Relaxed point defects in Pt4InSn3 (P63/mmc)

Each is one defect in a periodic cell, named by the atoms that it adds and removes. Nearby atoms may have rearranged, and its site needn't be the most stable one. Unless it was free, the lattice is the bulk crystal's, which may come from another functional.

One interstitial H atom (HIn4Pt16Sn12), relaxed in r2SCAN with the lattice free:
33
Lattice="4.1744 7.1523 0 4.1665 -7.1477 0 0 0 -10.9697" pbc="T T T"
Sn 4.164 -4.774 -9.62
Sn 2.095 -1.17 -9.632
Sn 6.24 -1.21 -9.616
In 4.182 2.375 -9.614
Pt 2.086 -3.544 -8.257
Pt 2.08 3.5 -8.255
Pt 4.175 -0.004 -8.238
Pt 8.323 -0.015 -8.233
H 2.188 -2.524 -6.862
In 4.34 -2.352 -6.862
Sn 2.091 1.14 -6.862
Sn 6.236 1.194 -6.862
Sn 4.026 4.757 -6.862
Pt 2.086 -3.544 -5.467
Pt 4.175 -0.004 -5.485
Pt 8.323 -0.015 -5.49
Pt 2.08 3.5 -5.469
Sn 4.164 -4.774 -4.104
Sn 2.095 -1.17 -4.092
Sn 6.24 -1.21 -4.108
In 4.182 2.375 -4.11
Pt 6.26 3.558 -2.751
Pt 4.173 -0.014 -2.744
Pt 2.09 3.555 -2.744
Pt 4.166 7.132 -2.744
In 4.169 -2.412 -1.377
Sn 2.093 1.168 -1.377
Sn 6.239 1.177 -1.377
Sn 4.172 4.722 -1.377
Pt 4.173 -0.014 -0.01
Pt 2.09 3.555 -0.01
Pt 6.26 3.558 -0.003
Pt 4.166 7.132 -0.01
